Relaxed structures from a DFT study of F on O's site in amorphous In-Ga-Zn oxide (In:Ga:Zn = 1:1:2)

They can include metastable forms and reference structures, such as a clean host or a free molecule. Learned potentials proposed many of the starting structures, and made any amorphous part.

A periodic cell (FGa18In18O89Zn36, charge +1), relaxed in r2SCAN:
162
Lattice="12.7268 0 0 0 12.7268 0 0 0 12.7268" pbc="T T T"
O 2.639 3.39 0.017
Ga 5.59 11.739 0.341
In 4.5 2.407 0.462
Zn 10.739 9.889 0.502
O 4.356 0.303 0.71
Ga 10.588 2.401 0.722
O 11.158 0.451 0.915
Zn 7.794 1.007 0.898
Ga 2.127 4.975 0.869
In 5.651 5.837 0.929
O 3.528 6.198 0.904
Zn 0.523 0.284 1.044
O 12.174 8.618 1.016
O 7.831 5.023 1.066
Ga 9.639 5.536 1.103
Zn 8.223 10.815 1.234
O 1.199 11.273 1.154
O 10.899 4.176 1.319
O 0.586 2.121 1.537
Zn 2.717 7.899 1.64
O 6.36 1.98 1.793
O 6.017 11.421 2.239
O 8.647 12.46 2.278
O 5.859 7.604 2.392
O 10.766 10.765 2.359
Zn 7.107 3.674 2.459
O 3.752 2.417 2.567
O 1.575 4.575 2.555
O 9.424 6.607 2.561
O 3.342 9.724 2.639
Ga 10.529 12.669 2.61
O 10.476 2.022 2.732
O 8.173 9.415 2.715
Ga 2.169 11.154 2.654
In 4.852 0.576 2.823
In 12.382 3.72 2.785
O 5.591 4.879 2.846
Zn 7.775 7.485 2.845
Zn 12.638 8.764 2.881
In 5.417 9.557 2.948
Zn 1.909 1.934 3.013
O 1.575 7.675 3.241
O 2.729 0.027 3.349
Ga 9.818 9.759 3.569
O 12.058 5.497 3.928
Ga 10.61 6.636 3.928
O 0.888 10.391 3.883
O 8.181 3.806 4.047
O 11.034 8.422 3.955
Ga 9.446 2.528 4.147
In 4.27 3.674 4.103
Zn 1.574 5.842 4.058
In 7.499 11.926 4.058
O 11.551 12.699 4.215
In 5.205 6.57 4.261
O 0.651 2.64 4.413
O 5.831 0.412 4.617
O 3.498 5.512 4.647
O 8.463 1.004 4.668
In 2.436 9.05 4.672
O 7.193 6.992 4.825
O 6.363 10.217 4.844
O 4.455 8.464 4.868
O 9.029 10.626 5.03
Ga 12.551 11.409 5.048
Zn 12.075 1.557 5.334
Zn 2.883 0.056 5.388
Zn 6.833 1.947 5.426
Zn 7.993 5.201 5.4
O 9.862 5.92 5.42
Zn 7.58 8.829 5.52
O 3.232 2.009 5.569
O 5.73 3.506 5.581
O 3.371 10.909 5.573
O 10.441 2.601 5.729
Zn 11.879 5.286 5.936
O 1.153 5.204 5.989
Ga 4.876 9.992 5.97
O 11.764 10.106 6.064
O 0.894 12.567 6.079
Zn 9.381 0.901 6.354
In 1.71 3.247 6.363
O 1.601 8.276 6.37
Zn 4.649 2.701 6.964
O 11.66 7.251 7.031
O 8.733 8.656 7.034
Ga 12.679 8.78 6.959
In 9.913 10.436 7.031
Zn 2.088 6.512 7.081
Zn 9.604 6.811 7.097
O 7.961 1.951 7.174
O 10.507 12.406 7.15
O 8.318 5.048 7.398
O 0.255 2.161 7.477
Zn 9.59 3.52 7.455
O 3.935 6.542 7.647
O 5.436 9.545 7.624
O 11.388 4.628 7.687
Ga 0.675 0.401 7.82
O 5.339 1.139 7.925
O 3.185 3.57 7.951
Ga 7.109 1.108 8.559
Zn 4.999 7.865 8.592
O 0.193 9.57 8.596
Ga 3.985 5.078 8.706
Ga 11.8 6.273 8.659
Zn 6.156 10.765 8.84
O 2.217 0.081 8.86
Zn 10.476 0.376 8.875
Ga 7.298 5.322 8.935
O 0.99 6.554 8.864
O 7.533 12.058 8.874
O 10.21 2.364 9.015
O 5.694 4.387 8.978
O 6.815 7.106 8.97
O 9.963 6.974 9.14
In 8.432 8.423 9.166
O 9.812 10.092 9.233
In 12.06 3.275 9.264
O 12.416 12.578 9.318
In 4.044 0.728 9.406
In 1.599 8.468 9.661
O 3.668 8.357 10.037
Zn 11.539 9.654 10.044
F 4.724 11.594 10.078
O 7.224 1.951 10.173
O 11.748 5.214 10.224
O 7.103 9.663 10.25
Ga 1.262 12.139 10.334
O 1.067 3.346 10.371
O 8.279 4.695 10.436
O 3.217 5.382 10.397
Zn 5.828 3.221 10.499
O 9.681 0.182 10.622
Zn 1.049 5.422 10.598
Zn 9.095 2.154 10.672
Zn 9.905 5.718 10.718
Zn 2.937 3.485 10.77
O 1.936 10.524 10.784
In 8.417 11.277 10.807
O 4.243 2.075 10.895
O 12.675 8.274 11.011
Zn 3.653 9.818 11.444
In 11.5 0.163 11.581
Zn 3.717 6.937 11.596
Zn 6.303 8.721 11.692
O 11.797 10.811 11.695
O 0.928 0.517 11.766
O 11.482 2.33 11.762
O 5.675 7.025 11.983
Zn 0.742 2.565 12.196
Zn 7.689 3.996 12.164
O 5.702 3.95 12.378
O 10.223 6.52 12.425
O 9.014 10.018 12.425
O 0.867 5.738 12.504
Zn 12.114 6.99 12.475
In 0.792 9.711 12.481
O 7.261 12.203 12.476
O 2.549 8.535 12.578
O 5.17 10.06 12.558
O 8.845 2.391 12.688

A periodic cell (FGa18In18O89Zn36, charge +1), relaxed in HSE06:
162
Lattice="12.7268 0 0 0 12.7268 0 0 0 12.7268" pbc="T T T"
O 2.645 3.386 0.025
Ga 5.587 11.738 0.343
In 4.503 2.413 0.464
Zn 10.748 9.906 0.499
O 4.375 0.32 0.71
Ga 10.576 2.384 0.759
O 11.167 0.427 0.931
Zn 7.782 1 0.907
Ga 2.14 4.979 0.854
In 5.65 5.832 0.918
O 3.534 6.202 0.889
Zn 0.514 0.286 1.042
O 12.189 8.637 1.014
O 7.838 5.027 1.061
Ga 9.646 5.526 1.115
Zn 8.216 10.806 1.235
O 1.21 11.279 1.158
O 10.886 4.154 1.371
O 0.582 2.131 1.547
Zn 2.729 7.907 1.633
O 6.356 1.985 1.8
O 6.003 11.407 2.232
O 8.63 12.44 2.289
O 5.846 7.62 2.391
O 10.748 10.761 2.358
Zn 7.117 3.686 2.454
O 1.586 4.601 2.541
O 3.764 2.425 2.575
O 9.42 6.599 2.564
O 3.348 9.735 2.646
Ga 10.511 12.657 2.616
O 10.424 1.974 2.728
O 8.172 9.405 2.713
Ga 2.173 11.157 2.656
In 4.858 0.584 2.815
In 12.415 3.756 2.775
O 5.6 4.897 2.832
Zn 7.769 7.483 2.838
Zn 12.643 8.764 2.883
Zn 1.917 1.943 3.012
In 5.409 9.562 2.961
O 1.59 7.69 3.241
O 2.739 0.03 3.339
Ga 9.811 9.753 3.563
O 12.06 5.511 3.924
Ga 10.609 6.639 3.923
O 11.03 8.421 3.94
O 0.897 10.401 3.889
O 8.186 3.796 4.049
In 4.298 3.686 4.088
Zn 1.602 5.856 4.053
In 7.492 11.911 4.056
Ga 9.425 2.501 4.15
In 5.207 6.588 4.24
O 11.548 12.68 4.214
O 0.643 2.66 4.399
O 5.826 0.386 4.597
O 3.528 5.51 4.627
O 8.447 0.98 4.675
In 2.438 9.06 4.671
O 7.183 6.99 4.816
O 6.354 10.211 4.841
O 4.449 8.466 4.867
O 9.018 10.603 5.028
Ga 12.552 11.405 5.057
Zn 12.07 1.557 5.285
Zn 2.87 0.05 5.377
Zn 6.822 1.908 5.443
Zn 8.009 5.204 5.392
O 9.865 5.935 5.417
Zn 7.584 8.826 5.515
O 3.208 2.008 5.569
O 5.718 3.465 5.566
O 3.369 10.901 5.576
O 10.431 2.571 5.721
Zn 11.901 5.32 5.932
O 1.174 5.206 5.981
Ga 4.872 9.99 5.97
O 11.77 10.103 6.073
O 0.885 12.57 6.082
O 1.596 8.276 6.349
Zn 9.372 0.89 6.356
In 1.714 3.256 6.352
Zn 4.625 2.686 6.953
O 11.669 7.252 7.032
O 8.735 8.653 7.034
Ga 12.689 8.779 6.963
In 9.917 10.417 7.025
Zn 2.086 6.525 7.09
Zn 9.608 6.804 7.103
O 7.958 1.933 7.186
O 10.465 12.378 7.163
O 8.32 5.044 7.4
O 0.286 2.176 7.481
Zn 9.591 3.51 7.458
O 5.434 9.557 7.621
O 11.393 4.633 7.67
O 3.929 6.54 7.66
Ga 0.692 0.417 7.818
O 5.338 1.152 7.949
O 3.183 3.582 7.938
Ga 7.109 1.113 8.581
Zn 5 7.868 8.578
O 0.206 9.556 8.597
Ga 3.986 5.074 8.708
Ga 11.8 6.274 8.654
O 2.217 0.098 8.876
Zn 10.498 0.37 8.879
Ga 7.302 5.33 8.939
O 0.983 6.566 8.869
Zn 6.15 10.76 8.861
O 7.511 12.068 8.915
O 10.239 2.36 9.019
O 5.696 4.407 8.992
O 6.827 7.114 8.963
O 9.97 6.982 9.14
In 12.076 3.287 9.222
In 8.438 8.424 9.156
O 9.814 10.079 9.219
O 12.425 12.581 9.298
In 4.039 0.736 9.409
In 1.591 8.467 9.679
O 3.651 8.351 10.037
Zn 11.545 9.665 10.039
F 4.706 11.605 10.063
O 7.248 1.979 10.175
O 11.747 5.202 10.2
O 7.123 9.653 10.25
Ga 1.246 12.144 10.332
O 1.046 3.337 10.376
O 8.275 4.72 10.444
O 3.21 5.37 10.393
Zn 5.827 3.222 10.496
O 9.691 0.164 10.624
Zn 1.036 5.413 10.596
Zn 9.122 2.138 10.688
Zn 9.913 5.725 10.718
Zn 2.918 3.478 10.78
O 1.922 10.536 10.785
In 8.412 11.277 10.811
O 4.241 2.08 10.886
O 12.681 8.287 11.019
Zn 3.634 9.815 11.443
In 11.487 0.164 11.602
Zn 3.733 6.93 11.581
Zn 6.311 8.729 11.701
O 11.806 10.822 11.69
O 0.901 0.516 11.762
O 11.455 2.315 11.804
O 5.682 7.031 11.997
Zn 0.713 2.565 12.199
Zn 7.695 3.992 12.164
O 5.705 3.944 12.387
O 10.248 6.488 12.439
O 9.019 10.032 12.422
O 0.867 5.729 12.502
Zn 12.129 7.007 12.486
In 0.794 9.728 12.481
O 5.167 10.078 12.526
O 7.256 12.197 12.48
O 2.535 8.55 12.58
O 8.842 2.384 12.705

A periodic cell (FGa18In18O89Zn36, charge -1), relaxed in r2SCAN:
162
Lattice="12.7268 0 0 0 12.7268 0 0 0 12.7268" pbc="T T T"
O 8.836 2.37 0.032
Ga 5.568 11.695 0.347
In 4.454 2.372 0.394
Zn 10.715 9.895 0.554
O 4.321 0.247 0.727
Ga 10.562 2.381 0.787
Ga 2.115 4.974 0.84
Zn 7.779 0.98 0.905
In 5.653 5.788 0.87
O 3.515 6.203 0.907
O 11.161 0.433 0.957
O 7.79 4.954 0.971
O 12.182 8.626 1.049
Zn 0.512 0.297 1.105
Ga 9.566 5.516 1.083
O 1.164 11.275 1.186
O 10.853 4.178 1.338
Zn 8.165 10.78 1.271
O 0.541 2.146 1.554
Zn 2.728 7.929 1.637
O 6.327 1.949 1.77
O 6.03 11.332 2.212
O 5.878 7.569 2.342
O 8.649 12.452 2.284
Zn 7.103 3.645 2.402
O 10.779 10.753 2.399
O 3.732 2.407 2.55
O 1.518 4.608 2.519
O 9.326 6.567 2.564
O 3.345 9.742 2.603
Ga 2.15 11.141 2.68
Ga 10.53 12.646 2.653
In 4.831 0.552 2.782
O 10.46 2.016 2.773
In 12.347 3.741 2.793
O 5.562 4.82 2.819
O 8.181 9.416 2.768
Zn 12.647 8.761 2.93
Zn 1.892 1.968 2.996
Zn 7.734 7.511 2.979
In 5.412 9.506 3.061
O 2.687 0.039 3.345
O 1.605 7.686 3.264
Ga 9.805 9.773 3.631
O 11.992 5.505 3.917
Ga 10.533 6.625 3.909
O 0.904 10.373 3.931
O 8.166 3.837 4.003
Zn 1.59 5.844 4.037
O 11.003 8.399 3.951
In 4.334 3.563 4.146
In 7.513 11.904 4.059
O 11.624 0.01 4.217
Ga 9.4 2.538 4.166
In 5.112 6.5 4.157
O 0.656 2.67 4.417
O 5.806 0.378 4.558
O 8.414 1.027 4.691
O 3.467 5.37 4.657
O 4.507 8.402 4.75
In 2.534 9.053 4.715
O 7.05 6.916 4.918
O 6.393 10.232 4.888
O 9.166 10.861 4.988
Ga 12.563 11.421 5.08
Zn 2.839 0.084 5.378
Zn 12.08 1.595 5.382
Zn 7.917 5.159 5.429
O 9.79 5.925 5.415
Zn 6.779 1.849 5.517
O 3.359 10.923 5.517
O 3.252 2.006 5.613
O 10.411 2.603 5.74
O 5.726 3.427 5.676
Zn 11.836 5.33 5.915
O 1.104 5.265 5.958
Zn 6.987 8.585 6
O 11.735 10.108 6.052
Ga 5.014 10.554 6.107
O 0.925 12.549 6.126
In 1.735 3.322 6.308
Zn 9.373 0.874 6.357
O 1.593 8.308 6.378
Ga 12.655 8.792 6.941
O 11.63 7.265 7.005
O 8.667 8.669 7
In 9.849 10.449 6.979
Zn 4.606 2.668 7.115
Zn 2.052 6.532 7.08
Zn 9.557 6.837 7.076
F 5.438 12.059 7.073
O 7.968 1.916 7.219
O 10.511 12.4 7.165
O 0.279 2.185 7.402
O 8.28 5.035 7.421
Zn 9.538 3.502 7.475
O 5.668 9.444 7.471
O 11.354 4.651 7.656
O 3.887 6.598 7.664
Ga 0.811 0.467 7.856
O 3.116 3.705 7.905
O 5.366 1.582 8.484
Zn 4.98 7.923 8.544
Ga 11.763 6.292 8.643
O 0.16 9.566 8.589
Ga 7.175 1.167 8.696
Ga 3.944 5.141 8.736
O 2.334 0.242 8.918
Zn 10.538 0.353 8.89
O 0.953 6.564 8.851
O 6.804 7.144 8.908
Zn 6.024 10.883 8.89
O 10.25 2.354 9.005
O 5.646 4.476 9.05
Ga 7.268 5.35 8.972
O 7.561 12.105 8.965
O 9.956 7.009 9.124
In 8.413 8.466 9.141
In 12.082 3.295 9.165
O 9.805 10.106 9.208
O 12.493 12.663 9.339
In 4.363 0.137 9.678
In 1.559 8.47 9.655
O 3.63 8.376 10
Zn 11.518 9.671 10.043
O 11.73 5.211 10.195
O 7.07 9.688 10.22
O 7.394 2.085 10.29
Zn 5.673 2.993 10.29
O 1.024 3.326 10.352
O 3.142 5.334 10.422
Ga 1.37 12.276 10.351
O 8.266 4.812 10.459
O 9.736 0.157 10.639
Zn 1.033 5.396 10.591
Zn 2.913 3.329 10.674
Zn 9.907 5.759 10.727
Zn 9.28 2.154 10.766
O 1.902 10.585 10.786
In 8.401 11.292 10.823
O 4.171 1.903 10.959
O 12.654 8.288 11.018
Zn 3.597 9.832 11.411
In 11.532 0.138 11.621
Zn 3.672 6.914 11.585
Zn 6.26 8.697 11.62
O 11.756 10.788 11.725
O 0.925 0.546 11.831
O 11.419 2.316 11.801
O 5.623 7.014 11.937
Zn 7.578 3.88 12.035
Zn 0.698 2.59 12.201
O 5.628 3.928 12.33
O 5.144 10.068 12.444
O 0.844 5.748 12.49
O 10.223 6.53 12.452
Zn 12.109 7.009 12.508
In 0.769 9.735 12.484
O 8.993 10.031 12.451
O 7.229 12.199 12.477
O 2.521 8.538 12.556
O 2.579 3.386 12.707

A periodic cell (FGa18In18O89Zn36, charge -1), relaxed in HSE06:
162
Lattice="12.7268 0 0 0 12.7268 0 0 0 12.7268" pbc="T T T"
O 8.832 2.366 0.043
Ga 5.565 11.697 0.345
In 4.456 2.379 0.395
Zn 10.722 9.915 0.554
O 4.338 0.261 0.732
Ga 10.549 2.368 0.813
Ga 2.124 4.98 0.827
Zn 7.769 0.975 0.914
In 5.65 5.786 0.865
O 3.518 6.207 0.894
O 11.166 0.417 0.97
O 7.796 4.96 0.971
O 12.195 8.644 1.044
Zn 0.502 0.298 1.101
Ga 9.572 5.507 1.096
O 1.174 11.28 1.187
Zn 8.15 10.772 1.28
O 10.842 4.156 1.381
O 0.536 2.151 1.564
Zn 2.739 7.94 1.629
O 6.323 1.954 1.777
O 6.031 11.305 2.195
O 5.875 7.582 2.341
O 8.636 12.435 2.294
Zn 7.105 3.658 2.401
O 10.77 10.755 2.403
O 1.527 4.632 2.507
O 3.741 2.413 2.559
O 9.327 6.558 2.57
O 3.35 9.754 2.606
Ga 2.153 11.145 2.681
Ga 10.516 12.641 2.66
In 4.838 0.565 2.774
O 10.414 1.974 2.771
In 12.376 3.771 2.782
O 5.564 4.834 2.809
O 8.191 9.406 2.771
Zn 12.655 8.761 2.93
Zn 1.897 1.972 2.998
Zn 7.734 7.512 2.973
In 5.402 9.507 3.067
O 2.695 0.042 3.335
O 1.618 7.701 3.263
Ga 9.806 9.771 3.629
O 11.994 5.513 3.914
Ga 10.537 6.629 3.907
O 11.004 8.399 3.938
O 0.913 10.384 3.936
O 8.161 3.82 4.013
Zn 1.616 5.856 4.032
In 4.344 3.575 4.138
In 5.119 6.511 4.139
In 7.514 11.886 4.059
Ga 9.381 2.513 4.17
O 11.619 12.724 4.222
O 0.645 2.688 4.406
O 5.808 0.347 4.53
O 3.493 5.376 4.639
O 8.401 1.003 4.697
O 4.498 8.398 4.731
In 2.54 9.061 4.714
O 7.04 6.913 4.913
O 6.386 10.225 4.882
O 9.158 10.839 4.991
Ga 12.566 11.419 5.087
Zn 12.072 1.601 5.348
Zn 2.827 0.077 5.367
Zn 7.936 5.169 5.421
O 9.798 5.94 5.414
Zn 6.77 1.815 5.522
O 3.368 10.918 5.522
O 3.226 2.008 5.609
O 10.397 2.579 5.735
O 5.706 3.381 5.661
Zn 11.857 5.355 5.913
O 1.125 5.261 5.95
Zn 6.989 8.586 5.997
O 11.744 10.107 6.061
Ga 5.023 10.565 6.109
O 0.923 12.546 6.132
In 1.733 3.324 6.303
Zn 9.362 0.864 6.361
O 1.59 8.305 6.356
Ga 12.668 8.792 6.944
O 11.641 7.267 7.008
O 8.668 8.667 6.999
In 9.857 10.432 6.972
Zn 4.584 2.657 7.111
Zn 2.051 6.541 7.085
Zn 9.564 6.834 7.081
F 5.467 12.066 7.061
O 7.959 1.898 7.229
O 10.472 12.378 7.179
O 0.296 2.193 7.402
O 8.281 5.029 7.423
Zn 9.535 3.491 7.479
O 5.662 9.451 7.47
O 11.362 4.654 7.644
O 3.883 6.591 7.676
Ga 0.82 0.477 7.854
O 3.112 3.713 7.894
O 5.361 1.586 8.492
Zn 4.98 7.921 8.532
Ga 11.764 6.291 8.639
O 0.179 9.553 8.589
Ga 7.168 1.166 8.709
Ga 3.943 5.134 8.738
O 2.328 0.25 8.931
Zn 10.554 0.349 8.894
O 0.947 6.574 8.855
O 6.816 7.148 8.901
Zn 6.019 10.877 8.91
O 10.272 2.352 9.009
Ga 7.271 5.356 8.973
O 7.54 12.113 9.009
In 12.09 3.304 9.137
O 5.646 4.489 9.06
O 9.961 7.016 9.123
In 8.419 8.468 9.13
O 9.811 10.09 9.189
O 12.497 12.659 9.319
In 4.352 0.153 9.684
In 1.552 8.464 9.67
O 3.614 8.372 9.997
Zn 11.527 9.685 10.035
O 11.728 5.202 10.176
O 7.093 9.676 10.223
O 7.408 2.107 10.283
Zn 5.678 2.992 10.282
Ga 1.35 12.278 10.347
O 1.005 3.319 10.353
O 3.138 5.327 10.418
O 8.262 4.832 10.463
O 9.742 0.141 10.642
Zn 1.022 5.387 10.589
Zn 2.896 3.33 10.691
Zn 9.912 5.768 10.726
Zn 9.293 2.138 10.776
O 1.889 10.598 10.788
In 8.389 11.296 10.836
O 4.174 1.915 10.963
O 12.661 8.302 11.023
Zn 3.585 9.836 11.396
In 11.515 0.137 11.642
Zn 3.687 6.913 11.575
Zn 6.269 8.707 11.634
O 11.764 10.797 11.722
O 0.897 0.544 11.824
O 11.398 2.302 11.832
Zn 7.581 3.887 12.037
O 5.63 7.022 11.953
Zn 0.675 2.586 12.202
O 5.629 3.929 12.35
O 5.141 10.089 12.409
O 0.842 5.742 12.489
O 10.244 6.501 12.465
Zn 12.12 7.025 12.516
In 0.772 9.75 12.483
O 8.994 10.051 12.456
O 7.219 12.204 12.474
O 2.512 8.555 12.555
O 2.578 3.381 12.716
